Relaxed structures: Im-3m Fe(110) on Fm-3m Co2MnSi(110)

4 cells of Fe(110) on 1 of Co2MnSi(110), with [1-10] along [1-10]; the film is strained by −2.4% and −2.4% in the plane and +2.6% along its normal. The learned potential PET-MAD placed the film on the substrate, for up to three pairs of terminations. DFT then relaxed up to 6 Å on each side of the interface, with the rest of the substrate held and the rest of the film rigid, and the same atoms of each slab alone.

The strained slab of Im-3m Fe(110) alone (Fe24), relaxed in r2SCAN+rVV10:
24
Lattice="3.9407 0 0 0 5.573 0 0 0 24" pbc="T T F"
Fe 1.978 0.003 6.872
Fe 0.007 1.396 6.872
Fe 1.978 2.789 6.872
Fe 0.007 4.183 6.872
Fe 0.008 0.003 8.913
Fe 1.978 1.396 8.913
Fe 0.008 2.789 8.913
Fe 1.978 4.183 8.913
Fe 1.978 0.003 10.973
Fe 0.007 1.396 10.973
Fe 1.978 2.789 10.973
Fe 0.007 4.183 10.973
Fe 0.007 0.003 13.036
Fe 1.978 1.396 13.036
Fe 0.007 2.789 13.036
Fe 1.978 4.183 13.036
Fe 1.978 0.003 15.108
Fe 0.007 1.396 15.108
Fe 1.978 2.789 15.108
Fe 0.007 4.183 15.108
Fe 0.007 0.003 17.18
Fe 1.978 1.396 17.18
Fe 0.007 2.789 17.18
Fe 1.978 4.183 17.18
